Relaxed structures: Mg3ZrIr4

In Mg3ZrIr4, one Ir atom in 16 was replaced by Ru or Pt. All runs used one cell of 32 atoms, in which the atoms and the lattice relaxed.

Mg3ZrIr4 (P4/mmm), relaxed in HSE06:
{"group": "P4/mmm", "cell": {"a": 4.43, "c": 6.25}, "sites": [["Ir", "4i", 0, 0.5, 0.245], ["Mg", "1a", 0, 0, 0], ["Mg", "1b", 0, 0, 0.5], ["Mg", "1c", 0.5, 0.5, 0], ["Zr", "1d", 0.5, 0.5, 0.5]]}

Mg3ZrIr4 (P4/mmm), relaxed in HSEsol:
{"group": "P4/mmm", "cell": {"a": 4.4, "c": 6.207}, "sites": [["Ir", "4i", 0, 0.5, 0.2449], ["Mg", "1a", 0, 0, 0], ["Mg", "1b", 0, 0, 0.5], ["Mg", "1c", 0.5, 0.5, 0], ["Zr", "1d", 0.5, 0.5, 0.5]]}

Ru substituting for Ir in Mg3ZrIr4 (P4/mmm), 1 in 16, relaxed in r2SCAN:
32
Lattice="0 8.8868 0 -8.8705 0 0 4.4352 -4.4434 6.2806" pbc="T T T"
Mg 0 -0.002 0.002
Mg -6.658 2.222 0.003
Mg -2.213 2.222 0.003
Mg 0 4.445 0.002
Ir -6.652 -0.002 1.537
Ir -2.218 -0.002 1.537
Ir -4.435 2.222 1.538
Ir -6.652 4.445 1.537
Ir -2.218 4.445 1.537
Ir -4.435 6.665 1.527
Ir 0 6.665 1.54
Ru 0 2.222 1.552
Mg -4.435 0.003 3.141
Mg 0 -0.004 3.145
Zr -2.194 2.222 3.128
Zr 2.194 2.222 3.128
Mg -4.435 4.44 3.141
Mg 0 4.448 3.145
Zr -6.645 6.665 3.138
Zr -2.225 6.665 3.138
Ir -4.435 -2.222 4.747
Ir 0 -2.222 4.744
Ir -2.22 -0.003 4.747
Ir 2.22 -0.003 4.747
Ir -4.435 2.222 4.732
Ir -2.22 4.447 4.747
Ir 2.22 4.447 4.747
Ir 0 2.222 4.75
Mg 0 -4.44 6.279
Mg 0 -0.003 6.279
Mg -2.225 2.222 6.275
Mg 2.225 2.222 6.275

Ru substituting for Ir in Mg3ZrIr4 (P4/mmm), 1 in 16, relaxed in PBEsol:
32
Lattice="0 8.8519 0 -8.8353 0 0 4.4177 -4.426 6.2563" pbc="T T T"
Mg 0 -0.002 0.002
Mg -6.632 2.213 0.004
Mg -2.203 2.213 0.004
Mg 0 4.428 0.002
Ir -6.626 -0.002 1.536
Ir -2.209 -0.002 1.536
Ir -4.418 2.213 1.538
Ir -6.626 4.428 1.536
Ir -2.209 4.428 1.536
Ir -4.418 6.639 1.527
Ir 0 6.639 1.539
Ru 0 2.213 1.552
Mg -4.418 0.002 3.128
Mg 0 -0.004 3.133
Zr -2.185 2.213 3.115
Zr 2.185 2.213 3.115
Mg -4.418 4.424 3.128
Mg 0 4.43 3.133
Zr -6.619 6.639 3.127
Zr -2.216 6.639 3.127
Ir -4.418 -2.213 4.724
Ir 0 -2.213 4.722
Ir -2.211 -0.003 4.723
Ir 2.211 -0.003 4.723
Ir -4.418 2.213 4.707
Ir 0 2.213 4.726
Ir -2.211 4.429 4.723
Ir 2.211 4.429 4.723
Mg 0 -4.423 6.255
Mg 0 -0.003 6.255
Mg -2.216 2.213 6.251
Mg 2.216 2.213 6.251

Ru substituting for Ir in Mg3ZrIr4 (P4/mmm), 1 in 16, relaxed in HSE06:
32
Lattice="0 8.8616 0 -8.8464 0 0 4.4232 -4.4308 6.261" pbc="T T T"
Mg 0 0.003 0.005
Mg -6.643 2.215 0.005
Mg -2.204 2.215 0.005
Mg 0 4.428 0.005
Ir -6.631 -0.002 1.535
Ir -2.215 -0.002 1.535
Ir -4.423 2.215 1.536
Ir -6.631 4.433 1.535
Ir -2.215 4.433 1.535
Ir -4.423 6.646 1.523
Ir 0 6.646 1.536
Ru 0 2.215 1.551
Mg -4.423 0.004 3.132
Mg 0 -0.001 3.132
Zr -2.187 2.215 3.118
Zr 2.187 2.215 3.118
Mg -4.423 4.427 3.132
Mg 0 4.432 3.132
Zr -6.628 6.646 3.129
Zr -2.218 6.646 3.129
Ir -4.423 -2.215 4.726
Ir 0 -2.215 4.726
Ir -2.215 -0.004 4.73
Ir 2.215 -0.004 4.73
Ir -4.423 2.215 4.717
Ir 0 2.215 4.737
Ir -2.215 4.435 4.73
Ir 2.215 4.435 4.73
Mg 0 -4.425 6.258
Mg 0 -0.006 6.258
Mg -2.221 2.215 6.255
Mg 2.221 2.215 6.255

Ru substituting for Ir in Mg3ZrIr4 (P4/mmm), 1 in 16, relaxed in HSEsol:
32
Lattice="0 8.8012 0 -8.7854 0 0 4.3927 -4.4006 6.2172" pbc="T T T"
Mg 0 0.003 0.006
Mg -6.597 2.2 0.005
Mg -2.188 2.2 0.005
Mg 0 4.398 0.006
Ir -6.585 -0.003 1.524
Ir -2.2 -0.003 1.524
Ir -4.393 2.2 1.525
Ru 0 2.2 1.54
Ir -6.585 4.404 1.524
Ir -2.2 4.404 1.524
Ir -4.393 6.601 1.512
Ir 0 6.601 1.526
Mg -4.393 0.004 3.11
Mg 0 -0.001 3.11
Zr -2.171 2.2 3.095
Zr 2.171 2.2 3.095
Mg -4.393 4.397 3.11
Mg 0 4.401 3.11
Zr -6.582 6.601 3.107
Zr -2.203 6.601 3.107
Ir -4.393 -2.2 4.694
Ir 0 -2.2 4.694
Ir -2.199 -0.004 4.697
Ir 2.199 -0.004 4.697
Ir -4.393 2.2 4.683
Ir 0 2.2 4.705
Ir -2.199 4.404 4.697
Ir 2.199 4.404 4.697
Mg 0 -4.395 6.214
Mg 0 -0.006 6.214
Mg -2.206 2.2 6.211
Mg 2.206 2.2 6.211

Pt substituting for Ir in Mg3ZrIr4 (P4/mmm), 1 in 16, relaxed in r2SCAN:
32
Lattice="0 8.8917 0 -8.9081 0 0 4.454 -4.4458 6.2654" pbc="T T T"
Mg -6.678 6.669 0.004
Mg -2.23 6.669 0.004
Ir -6.678 0.002 1.533
Ir -2.23 0.002 1.533
Ir -4.454 2.223 1.534
Pt 0 2.223 1.51
Ir -6.678 4.444 1.533
Ir -2.23 4.444 1.533
Ir -4.454 6.669 1.539
Ir 0 6.669 1.533
Zr -2.222 -2.223 3.134
Zr 2.222 -2.223 3.134
Mg -4.454 -0.003 3.134
Mg 0 -0.006 3.138
Mg -4.454 4.448 3.134
Mg 0 4.452 3.138
Zr -6.654 2.223 3.15
Zr -2.254 2.223 3.15
Ir -4.454 -2.223 4.727
Ir 0 -2.223 4.731
Ir -2.226 0.002 4.732
Ir 2.226 0.002 4.732
Ir -4.454 2.223 4.736
Ir 0 2.223 4.728
Ir -2.226 4.444 4.732
Ir 2.226 4.444 4.732
Mg 0 -4.446 6.264
Mg -2.213 -2.223 6.258
Mg 2.213 -2.223 6.258
Mg -4.454 0.011 6.257
Mg 0 0 6.264
Mg -4.454 4.435 6.257

Pt substituting for Ir in Mg3ZrIr4 (P4/mmm), 1 in 16, relaxed in PBEsol:
32
Lattice="0 8.855 0 -8.8712 0 0 4.4356 -4.4275 6.2446" pbc="T T T"
Mg -6.649 6.641 0.004
Mg -2.223 6.641 0.004
Ir -6.651 0.002 1.533
Ir -2.221 0.002 1.533
Ir -4.436 2.214 1.533
Pt 0 2.214 1.511
Ir -6.651 4.425 1.533
Ir -2.221 4.425 1.533
Ir -4.436 6.641 1.54
Ir 0 6.641 1.531
Zr -2.213 -2.214 3.123
Zr 2.213 -2.214 3.123
Mg -4.436 -0.002 3.123
Mg 0 -0.005 3.126
Zr -6.626 2.214 3.14
Zr -2.245 2.214 3.14
Mg -4.436 4.43 3.123
Mg 0 4.432 3.126
Ir -4.436 -2.214 4.706
Ir 0 -2.214 4.712
Ir -2.217 0.002 4.711
Ir 2.217 0.002 4.711
Ir -4.436 2.214 4.718
Ir 0 2.214 4.706
Ir -2.217 4.426 4.711
Ir 2.217 4.426 4.711
Mg -2.206 -2.214 6.238
Mg 2.206 -2.214 6.238
Mg -4.436 0.009 6.237
Mg 0 0.001 6.244
Mg -4.436 4.418 6.237
Mg 0 4.426 6.244

Pt substituting for Ir in Mg3ZrIr4 (P4/mmm), 1 in 16, relaxed in HSE06:
32
Lattice="0 8.8661 0 -8.8829 0 0 4.4415 -4.433 6.2471" pbc="T T T"
Mg -6.66 6.65 0.003
Mg -2.223 6.65 0.003
Ir -6.66 0.001 1.531
Ir -2.223 0.001 1.531
Ir -4.441 2.217 1.533
Pt 0 2.217 1.508
Ir -6.66 4.432 1.531
Ir -2.223 4.432 1.531
Ir -4.441 6.65 1.537
Ir 0 6.65 1.531
Zr -2.215 -2.217 3.125
Zr 2.215 -2.217 3.125
Mg -4.441 -0.003 3.124
Mg 0 -0.008 3.131
Zr -6.633 2.217 3.142
Zr -2.25 2.217 3.142
Mg -4.441 4.436 3.124
Mg 0 4.441 3.131
Ir -4.441 -2.217 4.711
Ir 0 -2.217 4.715
Ir -2.22 0.002 4.715
Ir 2.22 0.002 4.715
Ir -4.441 2.217 4.719
Ir 0 2.217 4.712
Ir -2.22 4.431 4.715
Ir 2.22 4.431 4.715
Mg 0 -4.433 6.246
Mg -2.204 -2.217 6.239
Mg 2.204 -2.217 6.239
Mg -4.441 0.014 6.237
Mg 0 0 6.246
Mg -4.441 4.419 6.237

Pt substituting for Ir in Mg3ZrIr4 (P4/mmm), 1 in 16, relaxed in HSEsol:
32
Lattice="0 8.8046 0 -8.8213 0 0 4.4106 -4.4023 6.205" pbc="T T T"
Mg -6.613 6.603 0.004
Mg -2.209 6.603 0.004
Ir -6.614 0.002 1.521
Ir -2.207 0.002 1.521
Ir -4.411 2.201 1.522
Pt 0 2.201 1.499
Ir -6.614 4.4 1.521
Ir -2.207 4.4 1.521
Ir -4.411 6.603 1.527
Ir 0 6.603 1.52
Zr -2.2 -2.201 3.104
Zr 2.2 -2.201 3.104
Mg -4.411 -0.002 3.103
Mg 0 -0.008 3.11
Zr -6.588 2.201 3.12
Zr -2.234 2.201 3.12
Mg -4.411 4.404 3.103
Mg 0 4.41 3.11
Ir -4.411 -2.201 4.679
Ir 0 -2.201 4.684
Ir -2.204 0.002 4.683
Ir 2.204 0.002 4.683
Ir -4.411 2.201 4.688
Ir 0 2.201 4.679
Ir -2.204 4.401 4.683
Ir 2.204 4.401 4.683
Mg 0 -4.402 6.204
Mg -2.19 -2.201 6.197
Mg 2.19 -2.201 6.197
Mg -4.411 0.013 6.195
Mg 0 0 6.204
Mg -4.411 4.39 6.195
